Relaxed structures: Pnnm NiSb2(010) on C2/c Al2Ge2O7(11-1)

5 cells of NiSb2(010) on 2 of Al2Ge2O7(11-1), with [100] along [1-10]; the film is strained by +1.6% and −1.4% in the plane and +0.0% along its normal. The learned potential PET-MAD placed the film on the substrate, for up to three pairs of terminations. DFT then relaxed up to 6 Å on each side of the interface, with the rest of the substrate held and the rest of the film rigid, and the same atoms of each slab alone.

The interface (32 Al, 32 Ge, 20 Ni, 112 O and 40 Sb atoms), relaxed in r2SCAN+rVV10:
236
Lattice="5.2479 0 0 0.2088 18.9959 0 0 0 46.08" pbc="T T F"
O 1.19 3.184 6.787
O 4.859 8.17 6.784
O 3.918 12.682 6.787
O 2.339 17.668 6.784
O 4.293 0.907 6.898
O 1.774 10.405 6.898
O 3.156 5.635 6.979
O 0.637 15.133 6.979
Al 1.789 4.681 7.521
Al 4.518 14.178 7.521
Al 2.913 0.036 7.612
Ge 0.232 1.966 7.605
Ge 4.325 6.751 7.642
Al 0.394 9.534 7.612
Ge 2.96 11.463 7.605
Ge 1.805 16.249 7.642
O 0.491 5.766 8.244
O 3.22 15.264 8.244
O 1.514 1.031 8.593
O 4.482 2.93 8.631
O 4.243 10.529 8.593
O 1.962 12.428 8.631
O 0.998 8.814 9.035
O 3.726 18.312 9.035
O 3.697 7.374 9.165
O 1.177 16.872 9.165
O 2.066 4.198 9.267
O 4.794 13.696 9.267
Ge 2.282 8.072 9.83
Ge 5.011 17.57 9.83
Ge 3.557 3.519 9.942
Ge 1.038 13.017 9.942
Al 0.834 5.262 10.123
Al 3.562 14.76 10.123
Al 1.593 0.973 10.551
O 4.499 4.754 10.629
Al 4.322 10.471 10.551
O 1.98 14.252 10.629
O 1.528 6.794 10.774
O 4.256 16.292 10.774
O 3.089 2.079 10.858
O 2.835 9.399 10.864
O 0.569 11.577 10.858
O 0.315 18.897 10.864
O 0.485 2.108 11.584
O 0.144 9.383 11.604
O 3.214 11.606 11.584
O 2.872 18.881 11.604
Al 4.207 0.96 11.839
O 1.669 4.67 11.805
Al 1.687 10.458 11.839
O 4.397 14.168 11.805
O 3.87 6.946 12.143
O 1.351 16.443 12.143
Al 2.294 6.269 12.412
Al 5.022 15.767 12.412
Ge 0.917 3.382 12.764
Ge 4.918 8.135 12.775
Ge 3.645 12.88 12.764
Ge 2.399 17.633 12.775
O 4.631 3.981 13.342
O 1.143 7.334 13.34
O 2.111 13.479 13.342
O 3.871 16.832 13.34
O 4.276 0.72 13.557
O 1.757 10.218 13.557
O 1.949 2.745 13.964
O 4.678 12.243 13.964
O 2.563 5.629 14.181
O 4.323 8.982 14.18
O 5.292 15.127 14.181
O 1.803 18.48 14.18
Ge 4.036 4.828 14.746
Ge 1.516 14.326 14.746
Ge 0.06 0.083 14.757
Ge 2.789 9.581 14.757
Al 1.412 6.694 15.109
Al 4.14 16.192 15.109
O 5.083 6.018 15.378
O 2.564 15.515 15.378
Al 2.018 2.505 15.682
O 2.037 8.293 15.716
Al 4.747 12.003 15.682
O 4.765 17.791 15.716
O 0.492 1.388 15.87
O 3.554 3.612 15.942
O 3.22 10.886 15.87
O 1.034 13.11 15.942
O 3.109 1.361 16.586
O 0.59 10.859 16.586
O 0.923 3.585 16.659
O 3.652 13.083 16.659
Al 4.645 2.468 16.846
O 2.107 6.179 16.813
Al 2.125 11.966 16.846
O 4.835 15.676 16.813
O 4.308 8.454 17.151
O 1.788 17.952 17.151
Al 2.732 7.777 17.419
Al 0.212 17.275 17.419
Ge 2.627 0.145 17.782
Ge 1.355 4.891 17.771
Ge 0.108 9.643 17.782
Ge 4.083 14.389 17.771
O 5.069 5.489 18.349
O 1.58 8.843 18.347
O 2.549 14.987 18.349
O 4.309 18.34 18.347
O 4.714 2.228 18.565
O 2.194 11.726 18.565
O 2.387 4.253 18.971
O 5.115 13.751 18.971
O 2.032 0.993 19.187
O 3.001 7.137 19.189
O 4.76 10.49 19.187
O 0.481 16.635 19.189
Ge 0.498 1.591 19.765
Ge 4.473 6.336 19.753
Ge 3.227 11.089 19.765
Ge 1.954 15.834 19.753
Al 1.85 8.202 20.116
Al 4.578 17.7 20.116
O 0.273 7.526 20.385
O 3.002 17.024 20.385
O 4.971 0.311 20.707
Al 2.432 4.026 20.687
O 2.475 9.81 20.713
Al 5.197 13.53 20.702
O 3.971 5.117 20.938
O 3.671 12.395 20.887
O 0.921 2.859 20.951
O 1.494 14.614 20.959
O 3.561 2.894 21.592
O 1.272 5.091 21.623
O 1.041 12.402 21.671
O 4.085 14.622 21.667
O 2.603 7.696 21.762
O 5.231 17.19 21.849
O 2.086 0.248 21.889
Al 5.047 4.004 21.932
Al 2.597 13.468 21.911
O 4.8 9.943 22.025
Al 3.262 9.254 22.401
Al 0.71 18.739 22.408
Ge 3.034 1.495 22.523
Ge 1.79 6.429 22.661
Ge 0.574 11.088 22.755
Ge 4.353 15.961 22.78
O 4.532 0.872 23.216
O 0.358 7.119 23.303
O 2.042 10.253 23.299
O 2.821 16.606 23.3
O 3 5.648 23.527
O 2.822 13.269 23.64
O 2.152 2.186 23.819
O 5.091 3.983 23.878
O 5.256 15.437 24.117
O 5.25 11.752 24.246
O 3.639 8.706 24.256
O 1.01 18.327 24.262
Ge 1.142 3.095 24.882
Al 3.707 4.919 24.877
Ge 5.033 7.738 24.852
Ge 3.79 12.524 24.864
Ge 2.371 17.313 24.854
Al 4.767 0.396 24.952
Al 2.367 9.765 25.038
O 3.589 18.44 25.423
O 1.031 8.745 25.539
O 0.166 1.876 25.68
O 2.341 4.08 25.681
O 4.532 6.272 25.685
O 2.918 11.277 25.731
Al 0.227 15.236 25.813
O 4.534 13.668 26.041
O 1.794 16.107 25.971
Sb 4.348 9.06 27.954
Sb 4.653 16.651 28.046
Sb 4.43 1.54 28.311
Sb 4.517 5.431 28.271
Sb 4.608 12.834 28.26
Ni 0.48 10.805 29.173
Ni 0.595 14.727 29.221
Ni 0.611 18.553 29.207
Ni 0.441 3.467 29.293
Ni 0.449 7.375 29.274
Sb 2.18 16.632 29.705
Sb 1.927 1.476 29.839
Sb 2 5.41 29.836
Sb 2.176 9.091 29.84
Sb 2.062 12.771 29.833
Sb 4.532 10.994 31.34
Sb 4.584 14.786 31.348
Sb 4.611 18.599 31.341
Sb 4.389 3.426 31.362
Sb 4.49 7.226 31.413
Ni 2.942 1.505 32.246
Ni 3.086 12.895 32.236
Ni 3.148 16.698 32.203
Ni 2.981 5.352 32.259
Ni 3.055 9.137 32.256
Sb 1.472 3.436 33.077
Sb 1.546 7.261 33.131
Sb 1.568 11.023 33.094
Sb 1.628 14.822 33.092
Sb 1.658 18.6 33.088
Sb 4.11 1.534 34.497
Sb 4.152 5.333 34.497
Sb 4.193 9.132 34.497
Sb 4.235 12.931 34.497
Sb 4.277 16.73 34.497
Ni 0.358 3.424 35.362
Ni 0.4 7.223 35.362
Ni 0.442 11.022 35.362
Ni 0.484 14.821 35.362
Ni 0.525 18.62 35.362
Sb 1.8 1.514 36.202
Sb 1.841 5.313 36.202
Sb 1.883 9.112 36.202
Sb 1.925 12.912 36.202
Sb 1.967 16.711 36.202
Sb 4.641 3.419 37.801
Sb 4.682 7.218 37.801
Sb 4.724 11.018 37.801
Sb 4.766 14.817 37.801
Sb 4.808 18.616 37.801
Ni 3.015 1.533 38.318
Ni 3.056 5.332 38.318
Ni 3.098 9.132 38.318
Ni 3.14 12.931 38.318
Ni 3.182 16.73 38.318
Sb 1.817 3.443 39.425
Sb 1.858 7.242 39.425
Sb 1.9 11.041 39.425
Sb 1.942 14.84 39.425
Sb 1.984 18.64 39.425

The strained slab of Pnnm NiSb2(010) alone (20 Ni and 40 Sb atoms), relaxed in r2SCAN+rVV10:
60
Lattice="5.2479 0 0 0.2088 18.9959 0 0 0 25.6" pbc="T T F"
Sb 4.503 1.63 7.141
Sb 4.544 5.429 7.14
Sb 4.585 9.228 7.139
Sb 4.627 13.026 7.139
Sb 4.67 16.825 7.141
Ni 0.517 3.519 8.247
Ni 0.559 7.318 8.247
Ni 0.6 11.116 8.247
Ni 0.642 14.914 8.247
Ni 0.684 18.714 8.247
Sb 2.09 1.606 8.796
Sb 2.132 5.406 8.796
Sb 2.174 9.205 8.796
Sb 2.216 13.002 8.796
Sb 2.257 16.802 8.796
Sb 4.485 3.505 10.344
Sb 4.527 7.304 10.344
Sb 4.569 11.103 10.344
Sb 4.61 14.902 10.344
Sb 4.652 18.701 10.344
Ni 3.02 1.617 11.24
Ni 3.062 5.416 11.24
Ni 3.103 9.215 11.24
Ni 3.145 13.014 11.24
Ni 3.187 16.813 11.24
Sb 1.549 3.527 12.091
Sb 1.591 7.326 12.092
Sb 1.633 11.125 12.092
Sb 1.674 14.925 12.092
Sb 1.716 18.724 12.091
Sb 4.169 1.628 13.494
Sb 4.211 5.428 13.494
Sb 4.252 9.227 13.494
Sb 4.294 13.026 13.494
Sb 4.336 16.825 13.494
Ni 0.417 3.518 14.359
Ni 0.459 7.317 14.359
Ni 0.501 11.117 14.359
Ni 0.542 14.916 14.359
Ni 0.584 18.715 14.359
Sb 1.858 1.609 15.199
Sb 1.9 5.408 15.199
Sb 1.942 9.207 15.199
Sb 1.984 13.006 15.199
Sb 2.025 16.805 15.199
Sb 4.699 3.514 16.798
Sb 4.741 7.313 16.798
Sb 4.783 11.112 16.798
Sb 4.825 14.912 16.798
Sb 4.866 18.711 16.798
Ni 3.074 1.628 17.314
Ni 3.115 5.427 17.314
Ni 3.157 9.226 17.314
Ni 3.199 13.026 17.314
Ni 3.241 16.825 17.314
Sb 1.876 3.538 18.421
Sb 1.917 7.337 18.421
Sb 1.959 11.136 18.421
Sb 2.001 14.935 18.421
Sb 2.043 18.734 18.421
